Relaxed structures: P4/nmm BiOCl(001) on P42/mnm SnO2(100)

5 cells of BiOCl(001) on 5 of SnO2(100), with [110] along [01-1]; the film is strained by +4.3% and −3.7% in the plane and +0.3% along its normal. The learned potential PET-MAD placed the film on the substrate, for up to three pairs of terminations. DFT then relaxed up to 6 Å on each side of the interface, with the rest of the substrate held and the rest of the film rigid, and the same atoms of each slab alone.

The interface (30 Bi, 30 Cl, 110 O and 40 Sn atoms), relaxed in r2SCAN+rVV10:
210
Lattice="3.2048 4.7519 0 -9.6145 9.5039 0 0 0 56" pbc="T T F"
O -0.001 1.725 7.391
O -6.41 6.477 7.391
O -3.206 6.477 7.391
O -0.001 6.477 7.391
O -6.41 11.229 7.391
Sn -1.603 2.321 8.425
Sn -4.808 7.073 8.425
Sn -1.604 7.073 8.425
Sn -8.013 11.825 8.425
Sn -4.808 11.825 8.425
O -3.205 3.425 9.284
O 0 3.425 9.284
O -6.41 8.177 9.284
O -3.205 8.177 9.284
O -6.41 12.929 9.284
O -4.809 5.725 9.942
O -1.604 5.725 9.942
O 1.601 5.725 9.942
O -8.013 10.477 9.942
O -4.809 10.477 9.942
Sn -0.001 0.005 10.827
Sn -3.206 4.757 10.827
Sn -0.001 4.757 10.827
Sn -6.411 9.509 10.827
Sn -3.206 9.509 10.827
O -1.604 3.822 11.735
O 1.601 3.822 11.735
O -8.013 8.574 11.735
O -4.809 8.574 11.735
O -1.604 8.574 11.735
O 0 1.451 12.286
O -3.205 6.203 12.286
O 0 6.203 12.286
O -6.41 10.955 12.286
O -3.205 10.955 12.286
Sn -1.602 2.376 13.199
Sn 1.602 2.376 13.199
Sn -4.807 7.128 13.199
Sn -1.602 7.128 13.199
Sn -4.807 11.88 13.199
O -3.205 3.3 14.122
O 0 3.3 14.122
O -6.41 8.052 14.122
O -3.205 8.052 14.122
O -6.41 12.803 14.122
O -4.807 5.676 14.651
O -1.602 5.676 14.651
O 1.602 5.676 14.651
O -8.012 10.427 14.651
O -4.807 10.427 14.651
Sn 0 0 15.575
Sn -3.205 4.752 15.575
Sn 0 4.752 15.575
Sn -6.41 9.504 15.575
Sn -3.205 9.504 15.575
O -1.602 3.828 16.498
O 1.602 3.828 16.498
O -8.012 8.58 16.498
O -4.807 8.58 16.498
O -1.602 8.58 16.498
O 0 1.452 17.027
O -3.205 6.204 17.027
O 0 6.204 17.027
O -6.41 10.956 17.027
O -3.205 10.956 17.027
Sn -1.602 2.376 17.951
Sn 1.602 2.376 17.951
Sn -4.807 7.128 17.951
Sn -1.602 7.128 17.951
Sn -4.807 11.88 17.951
O -3.205 3.3 18.874
O 0 3.3 18.874
O -6.41 8.052 18.874
O -3.205 8.052 18.874
O -6.41 12.803 18.874
O -4.807 5.676 19.403
O -1.602 5.676 19.403
O 1.602 5.676 19.403
O -8.012 10.427 19.403
O -4.807 10.427 19.403
Sn 0 0 20.327
Sn -3.205 4.752 20.327
Sn 0 4.752 20.327
Sn -6.41 9.504 20.327
Sn -3.205 9.504 20.327
O -1.601 3.823 21.243
O 1.598 3.82 21.233
O -8.015 8.568 21.222
O -4.804 8.569 21.223
O -1.598 8.575 21.238
O -0.002 1.438 21.804
O -3.195 6.195 21.784
O 0.006 6.197 21.796
O -6.417 10.935 21.797
O -3.205 10.939 21.783
Sn -1.604 2.385 22.712
Sn 1.598 2.383 22.701
Sn -4.8 7.128 22.68
Sn -1.597 7.134 22.701
Sn -4.807 11.883 22.682
O -6.402 8.117 23.522
O -6.409 12.871 23.541
O -3.205 3.354 23.606
O -0.002 3.357 23.594
O -3.2 8.108 23.567
O -4.807 5.805 24.223
O -1.601 5.803 24.243
O -4.805 10.566 24.235
O 1.606 5.813 24.266
O -8.006 10.579 24.274
Sn -3.216 4.716 25.11
Sn 0.006 4.696 25.114
Sn -6.398 9.424 25.056
Sn -3.214 9.455 25.076
Sn -6.388 14.174 25.083
O -7.981 8.684 26.004
O 1.631 4.039 26.095
O -4.81 8.764 26.058
O -1.63 8.877 26.139
O -1.611 4.133 26.162
Cl -4.204 6.811 28.559
Cl -0.367 7.732 28.645
Cl -8.735 9.878 28.641
Cl -4.838 10.789 28.56
Cl 0.232 4.04 28.726
Bi -2.589 9.262 29.948
Bi -1.344 1.681 30.035
Bi -1.955 5.462 30
Bi -6.471 8.318 29.95
Bi -7.13 12.139 30.001
O -3.923 4.976 31.21
O -6.139 6.426 31.194
O -2.306 7.368 31.235
O -4.54 8.796 31.175
O -6.773 10.233 31.223
O -5.157 12.621 31.198
O 0.599 2.157 31.252
O -1.667 3.567 31.291
O 2.196 4.522 31.283
O -0.068 5.938 31.259
Bi -4.224 6.901 32.45
Bi -4.854 10.696 32.441
Bi 0.268 4.047 32.522
Bi -0.387 7.849 32.501
Bi -8.693 9.748 32.489
Cl -1.336 1.671 33.819
Cl -1.977 5.472 33.819
Cl -6.463 8.323 33.819
Cl -2.618 9.274 33.819
Cl -7.104 12.125 33.819
Cl 0.264 4.049 36.008
Cl -4.223 6.9 36.008
Cl -0.377 7.851 36.008
Cl -8.71 9.752 36.008
Cl -4.864 10.702 36.008
Bi -1.338 1.675 37.348
Bi -1.979 5.477 37.348
Bi -6.465 8.328 37.348
Bi -2.62 9.279 37.348
Bi -7.106 12.13 37.348
O 0.584 2.148 38.591
O -1.657 3.575 38.615
O 2.189 4.526 38.615
O -3.902 4.999 38.591
O -0.057 5.95 38.591
O -6.144 6.426 38.615
O -2.298 7.377 38.615
O -4.543 8.801 38.591
O -6.785 10.228 38.615
O -5.184 12.602 38.591
Bi 0.268 4.05 39.856
Bi -4.218 6.902 39.856
Bi -0.373 7.852 39.856
Bi -8.705 9.753 39.856
Bi -4.859 10.703 39.856
Cl -1.336 1.671 41.195
Cl -1.977 5.472 41.195
Cl -6.463 8.323 41.195
Cl -2.618 9.274 41.195
Cl -7.104 12.125 41.195
Cl 0.264 4.049 43.385
Cl -4.223 6.9 43.385
Cl -0.377 7.851 43.385
Cl -8.71 9.752 43.385
Cl -4.864 10.702 43.385
Bi -1.34 1.681 44.73
Bi -1.981 5.482 44.73
Bi -6.468 8.333 44.73
Bi -2.622 9.284 44.73
Bi -7.108 12.135 44.73
O 0.583 2.153 45.96
O -1.661 3.578 45.988
O 2.185 4.528 45.988
O -3.904 5.004 45.96
O -0.058 5.954 45.96
O -6.148 6.429 45.988
O -2.302 7.38 45.988
O -4.545 8.806 45.96
O -6.789 10.231 45.988
O -5.186 12.607 45.96
Bi 0.26 4.052 47.222
Bi -4.226 6.903 47.222
Bi -0.381 7.854 47.222
Bi -8.713 9.754 47.222
Bi -4.867 10.705 47.222
Cl -1.341 1.677 48.599
Cl -1.982 5.478 48.599
Cl -6.469 8.329 48.599
Cl -2.623 9.28 48.599
Cl -7.11 12.131 48.599

The strained slab of P4/nmm BiOCl(001) alone (30 Bi, 30 Cl and 30 O atoms), relaxed in r2SCAN+rVV10:
90
Lattice="3.2048 4.7519 0 -9.6145 9.5039 0 0 0 33.6" pbc="T T F"
Cl 0.275 4.04 6.801
Cl -4.212 6.891 6.801
Cl -0.366 7.842 6.801
Cl -8.698 9.743 6.801
Cl -4.853 10.693 6.801
Bi -1.325 1.667 8.18
Bi -1.966 5.469 8.18
Bi -6.453 8.32 8.18
Bi -2.607 9.27 8.18
Bi -7.094 12.121 8.18
O 0.598 2.142 9.414
O -1.645 3.569 9.441
O 2.201 4.519 9.441
O -3.889 4.993 9.414
O -0.043 5.944 9.414
O -6.132 6.42 9.441
O -2.286 7.37 9.441
O -4.53 8.795 9.414
O -6.773 10.221 9.441
O -5.171 12.596 9.414
Bi 0.279 4.047 10.672
Bi -4.208 6.898 10.672
Bi -0.362 7.848 10.672
Bi -8.694 9.749 10.672
Bi -4.849 10.7 10.672
Cl -1.324 1.663 12.018
Cl -1.965 5.464 12.018
Cl -6.452 8.315 12.018
Cl -2.606 9.266 12.018
Cl -7.093 12.117 12.018
Cl 0.276 4.041 14.208
Cl -4.211 6.892 14.208
Cl -0.365 7.843 14.208
Cl -8.697 9.743 14.208
Cl -4.852 10.694 14.208
Bi -1.326 1.667 15.548
Bi -1.967 5.469 15.548
Bi -6.453 8.32 15.548
Bi -2.608 9.271 15.548
Bi -7.095 12.122 15.548
O 0.596 2.14 16.79
O -1.645 3.567 16.815
O 2.201 4.518 16.815
O -3.89 4.991 16.79
O -0.045 5.942 16.79
O -6.132 6.418 16.815
O -2.286 7.369 16.815
O -4.531 8.793 16.79
O -6.772 10.22 16.815
O -5.172 12.594 16.79
Bi 0.28 4.042 18.056
Bi -4.207 6.894 18.056
Bi -0.361 7.844 18.056
Bi -8.693 9.745 18.056
Bi -4.847 10.695 18.056
Cl -1.324 1.663 19.394
Cl -1.965 5.464 19.394
Cl -6.452 8.315 19.394
Cl -2.606 9.266 19.394
Cl -7.093 12.117 19.394
Cl 0.276 4.041 21.584
Cl -4.211 6.892 21.584
Cl -0.365 7.843 21.584
Cl -8.697 9.743 21.584
Cl -4.852 10.694 21.584
Bi -1.328 1.673 22.93
Bi -1.969 5.474 22.93
Bi -6.455 8.325 22.93
Bi -2.61 9.276 22.93
Bi -7.096 12.127 22.93
O 0.595 2.145 24.16
O -1.649 3.57 24.188
O 2.197 4.52 24.188
O -3.892 4.996 24.16
O -0.046 5.946 24.16
O -6.136 6.421 24.188
O -2.29 7.372 24.188
O -4.533 8.798 24.16
O -6.777 10.223 24.188
O -5.174 12.599 24.16
Bi 0.272 4.044 25.422
Bi -4.214 6.895 25.422
Bi -0.369 7.846 25.422
Bi -8.701 9.746 25.422
Bi -4.855 10.697 25.422
Cl -1.329 1.669 26.799
Cl -1.97 5.47 26.799
Cl -6.457 8.321 26.799
Cl -2.611 9.272 26.799
Cl -7.098 12.123 26.799
